Relaxed structures: Sc7Ga3N2

One point defect at a time was put into Sc7Ga3N2: N vacancy; Ga-on-N antisite; Ga vacancy (next to 2 Ga and 10 Sc). The perfect cell has 24 atoms. Its lattice was held, and the atoms relaxed.

Sc7Ga3N2 (Cmmm), relaxed in r2SCAN:
{"group": "Cmmm", "cell": {"a": 4.383, "b": 21.987, "c": 4.284}, "sites": [["Ga", "2c", 0, 0.5, 0.5], ["Ga", "4j", 0, 0.3063, 0.5], ["N", "4i", 0, 0.0996, 0], ["Sc", "2a", 0, 0, 0], ["Sc", "4i", 0, 0.2011, 0], ["Sc", "4i", 0, 0.3965, 0], ["Sc", "4j", 0, 0.0974, 0.5]]}

Sc7Ga3N2 (Cmmm), relaxed in PBEsol:
{"group": "Cmmm", "cell": {"a": 4.348, "b": 21.702, "c": 4.263}, "sites": [["Ga", "2c", 0, 0.5, 0.5], ["Ga", "4j", 0, 0.3051, 0.5], ["N", "4i", 0, 0.1002, 0], ["Sc", "2a", 0, 0, 0], ["Sc", "4i", 0, 0.2012, 0], ["Sc", "4i", 0, 0.3966, 0], ["Sc", "4j", 0, 0.0975, 0.5]]}

A neutral N vacancy in Sc7Ga3N2 (Cmmm), 24-atom cell, relaxed in r2SCAN:
23
Lattice="-4.3826 0 4.2845 4.3826 0 4.2845 2.1913 10.9934 0" pbc="T T T"
Ga 2.191 0.01 2.143
Sc 0 2.112 2.129
Ga 2.192 4.258 2.142
Ga 0 6.728 2.141
Sc 2.192 8.845 2.139
N 4.382 2.191 4.284
Sc -2.207 2.321 4.284
Sc 2.206 2.314 4.284
Sc 4.38 4.425 4.284
Sc 0.002 4.514 4.284
Sc -2.207 6.569 4.284
Sc 2.207 6.569 4.284
Sc -0.002 8.693 4.284
Sc 4.385 8.713 4.284
N -2.192 8.801 4.284
N 2.192 8.789 4.284
Sc 2.184 10.928 4.284
Sc -2.185 10.987 4.284
Ga 2.191 0.01 6.426
Sc 0 2.112 6.44
Ga 2.192 4.258 6.427
Ga 0 6.728 6.428
Sc 2.192 8.845 6.43

A neutral N vacancy in Sc7Ga3N2 (Cmmm), 24-atom cell, relaxed in PBEsol:
23
Lattice="-4.3483 0 4.2635 4.3483 0 4.2635 2.1741 10.8511 0" pbc="T T T"
Ga 2.174 0.005 2.133
Sc 0 2.094 2.115
Ga 2.175 4.228 2.132
Ga 0 6.613 2.132
Sc 2.175 8.73 2.13
N 4.348 2.176 4.263
Sc -2.194 2.281 4.263
Sc 2.193 2.275 4.263
Sc 0.001 4.432 4.263
Sc 4.346 4.372 4.263
Sc -2.178 6.486 4.263
Sc 2.179 6.486 4.263
Sc -0.001 8.598 4.263
Sc 4.349 8.604 4.263
N -2.175 8.677 4.263
N 2.175 8.668 4.263
Sc -2.171 10.848 4.263
Sc 2.17 10.798 4.263
Ga 2.174 0.005 6.394
Sc 0 2.094 6.412
Ga 2.175 4.228 6.395
Ga 0 6.613 6.395
Sc 2.175 8.73 6.397

A neutral Ga-on-N antisite in Sc7Ga3N2 (Cmmm), 24-atom cell, relaxed in r2SCAN:
24
Lattice="-4.3826 0 4.2845 4.3826 0 4.2845 2.1913 10.9934 0" pbc="T T T"
Ga 2.107 3.93 2.05
Sc -0.016 1.909 2.05
Ga -0.013 6.781 2.065
Sc 2.19 8.785 2.109
Sc -0.016 4.431 3.59
N 4.368 2.03 4.192
Sc -2.216 2.087 4.189
Sc 2.187 2.078 4.193
Sc -0.016 8.68 4.196
Sc 2.163 10.82 4.248
Sc 2.173 6.464 4.333
N -2.195 8.722 4.255
N 2.17 8.715 4.255
Sc 4.374 8.717 4.33
Sc 4.368 4.237 4.447
Sc -2.195 6.461 4.358
Ga -0.022 4.764 6.131
Sc -0.014 2.006 6.344
Ga 2.239 3.935 6.33
Sc 2.17 8.758 6.401
Ga 0.005 10.896 6.362
Ga 4.349 10.898 6.362
Ga -0.015 7.053 6.481
Sc 2.188 10.869 8.487

A neutral Ga-on-N antisite in Sc7Ga3N2 (Cmmm), 24-atom cell, relaxed in PBEsol:
24
Lattice="-4.3483 0 4.2635 4.3483 0 4.2635 2.1741 10.8511 0" pbc="T T T"
Ga -0.011 6.639 2.049
Sc -0.016 1.875 2.058
Ga 2.064 3.905 2.072
Sc 2.166 8.686 2.064
Sc -0.017 4.302 3.72
Sc -0.013 8.58 4.119
Sc 2.183 2.049 4.203
N 4.333 2.018 4.191
Sc -2.213 2.051 4.194
Sc -2.185 6.376 4.247
Sc 2.169 6.381 4.214
N -2.183 8.591 4.198
N 2.161 8.593 4.196
Sc 2.154 10.69 4.22
Sc 4.339 8.6 4.278
Sc 4.334 4.177 4.515
Ga -0.03 4.725 6.239
Sc -0.014 1.977 6.335
Ga 2.24 3.92 6.333
Sc 2.164 8.657 6.332
Ga 0.004 10.751 6.322
Ga 4.316 10.753 6.322
Ga -0.014 7.01 6.352
Sc 2.165 10.727 8.435

A neutral Ga vacancy (next to 2 Ga and 10 Sc) in Sc7Ga3N2 (Cmmm), 24-atom cell, relaxed in r2SCAN:
23
Lattice="-4.3826 0 4.2845 4.3826 0 4.2845 2.1913 10.9934 0" pbc="T T T"
Ga 2.119 0.09 2.142
Sc -0.06 2.092 2.142
Ga 2.096 4.251 2.142
Sc 1.904 9.099 2.142
Sc 2.101 6.605 3.911
Sc 4.445 8.746 3.875
Sc -0.067 4.446 4.156
N -0.045 2.223 4.285
N 4.338 2.223 4.284
Sc -2.231 2.255 4.308
Sc 2.152 2.255 4.261
N -2.13 8.76 4.275
N 2.253 8.76 4.294
Sc 4.315 4.446 4.413
Sc 2.231 10.976 4.463
Sc -2.281 6.605 4.658
Sc 0.062 8.746 4.694
Ga 2.155 0.081 6.427
Sc -0.027 2.299 6.427
Ga 2.136 4.412 6.427
Ga 0.231 6.522 6.427
Sc 2.749 8.342 6.427
Sc 2.231 10.976 8.391

A neutral Ga vacancy (next to 2 Ga and 10 Sc) in Sc7Ga3N2 (Cmmm), 24-atom cell, relaxed in PBEsol:
23
Lattice="-4.3483 0 4.2635 4.3483 0 4.2635 2.1741 10.8511 0" pbc="T T T"
Ga 2.117 0.083 2.132
Sc -0.045 2.066 2.132
Ga 2.116 4.21 2.132
Sc 1.89 8.947 2.132
Sc 2.093 6.5 3.944
Sc 4.4 8.639 3.87
Sc -0.059 4.389 4.118
Sc -2.205 2.229 4.275
N -0.035 2.202 4.26
Sc 2.143 2.229 4.252
N 4.314 2.202 4.267
N -2.123 8.635 4.257
N 2.226 8.635 4.27
Sc 4.29 4.389 4.409
Sc 2.211 10.836 4.42
Sc -2.255 6.5 4.583
Sc 0.052 8.639 4.657
Ga 2.138 0.071 6.395
Sc -0.025 2.268 6.395
Ga 2.115 4.363 6.395
Ga 0.182 6.419 6.395
Sc 2.689 8.299 6.395
Sc 2.211 10.836 8.371
